Relaxed structures: Ag(001) on TeO2(100) (paratellurite structure)

The metal film is strained to fit the substrate, and the learned potential PET-MAD placed it. DFT then relaxed the substrate's upper half and the film's two nearest planes, with the rest of the film rigid.

The substrate's slab alone (48 O and 24 Te atoms), relaxed in r2SCAN+rVV10:
72
Lattice="4.7876 7.63 0 -9.5752 7.63 0 0 0 28.4624" pbc="T T F"
Te -2.52 5.615 5.5
Te 2.268 5.615 5.5
Te -2.52 13.245 5.5
O -3.99 4.493 5.656
O 0.797 4.493 5.656
O -3.99 12.123 5.656
O -7.94 7.189 6.24
O -3.152 7.189 6.24
O 1.636 7.189 6.24
O -0.763 2.267 6.436
O -5.55 9.897 6.436
O -0.763 9.897 6.436
O -6.291 5.097 7.035
O -1.504 5.097 7.035
O -6.291 12.727 7.035
Te -0.168 3.647 7.432
Te -4.956 11.277 7.432
Te -0.168 11.277 7.432
Te -9.478 7.7 7.74
Te -4.69 7.699 7.74
Te 0.097 7.699 7.74
O -8.327 9.084 8.291
O -3.539 9.084 8.291
O 1.249 9.084 8.291
O -4.062 6.246 8.774
O 0.726 6.246 8.774
O -4.062 13.876 8.774
O -1.657 3.333 8.88
O -6.445 10.963 8.88
O -1.657 10.963 8.88
O -5.94 8.119 9.389
O -1.153 8.119 9.389
O 3.635 8.119 9.389
Te -2.279 1.908 9.929
Te -7.066 9.537 9.929
Te -2.279 9.537 9.929
Te -2.542 5.705 10.098
Te 2.246 5.705 10.098
Te -2.542 13.335 10.098
O -3.726 4.333 10.658
O 1.061 4.333 10.658
O -3.726 11.963 10.658
O -7.917 7.153 11.144
O -3.13 7.153 11.144
O 1.658 7.153 11.144
O -0.753 2.427 11.313
O -5.54 10.057 11.313
O -0.753 10.057 11.313
O -6.117 5.248 11.778
O -1.33 5.248 11.778
O -6.117 12.878 11.778
Te -0.131 3.91 12.329
Te -4.919 11.54 12.329
Te -0.131 11.54 12.329
Te -4.622 7.468 12.583
Te 0.165 7.468 12.583
Te -4.622 15.098 12.583
O -8.05 8.884 12.997
O -3.262 8.884 12.997
O 1.526 8.884 12.997
O -4.063 6.053 13.555
O 0.724 6.053 13.555
O -4.063 13.683 13.555
O -1.666 3.372 13.848
O -6.454 11.002 13.848
O -1.666 11.002 13.848
O -0.773 0.683 14.364
O -5.561 8.312 14.364
O -0.773 8.312 14.364
Te -7.057 9.4 14.545
Te -2.27 9.4 14.545
Te 2.518 9.4 14.545

The strained film alone (52 Ag atoms), relaxed in r2SCAN+rVV10:
52
Lattice="4.7876 7.63 0 -9.5752 7.63 0 0 0 28.4624" pbc="T T F"
Ag -0.584 3.093 16.848
Ag 1.626 4.854 16.848
Ag -2.425 5.441 16.848
Ag -6.476 6.028 16.848
Ag 3.835 6.615 16.848
Ag -0.216 7.202 16.848
Ag -4.267 7.788 16.848
Ag -8.318 8.375 16.848
Ag 1.994 8.962 16.848
Ag -2.057 9.549 16.848
Ag -6.108 10.136 16.848
Ag 0.153 11.31 16.848
Ag -3.898 11.897 16.848
Ag -0.767 1.038 18.859
Ag 1.442 2.799 18.859
Ag -2.609 3.386 18.859
Ag -0.399 5.147 18.859
Ag -4.45 5.733 18.859
Ag 1.811 6.907 18.859
Ag -2.24 7.494 18.859
Ag -6.291 8.081 18.859
Ag -0.031 9.255 18.859
Ag -4.082 9.842 18.859
Ag -1.872 11.603 18.859
Ag -5.923 12.19 18.859
Ag -3.714 13.95 18.859
Ag -0.582 3.092 20.926
Ag 1.627 4.853 20.926
Ag -2.424 5.44 20.926
Ag -6.475 6.027 20.926
Ag 3.837 6.614 20.926
Ag -0.214 7.201 20.926
Ag -4.265 7.788 20.926
Ag -8.316 8.375 20.926
Ag 1.996 8.962 20.926
Ag -2.056 9.549 20.926
Ag -6.107 10.136 20.926
Ag 0.154 11.309 20.926
Ag -3.897 11.896 20.926
Ag -0.767 1.038 22.964
Ag 1.443 2.799 22.964
Ag -2.608 3.386 22.964
Ag -0.398 5.147 22.964
Ag -4.449 5.734 22.964
Ag 1.811 6.908 22.964
Ag -2.24 7.494 22.964
Ag -6.291 8.081 22.964
Ag -0.03 9.255 22.964
Ag -4.081 9.842 22.964
Ag -1.871 11.603 22.964
Ag -5.923 12.19 22.964
Ag -3.713 13.951 22.964
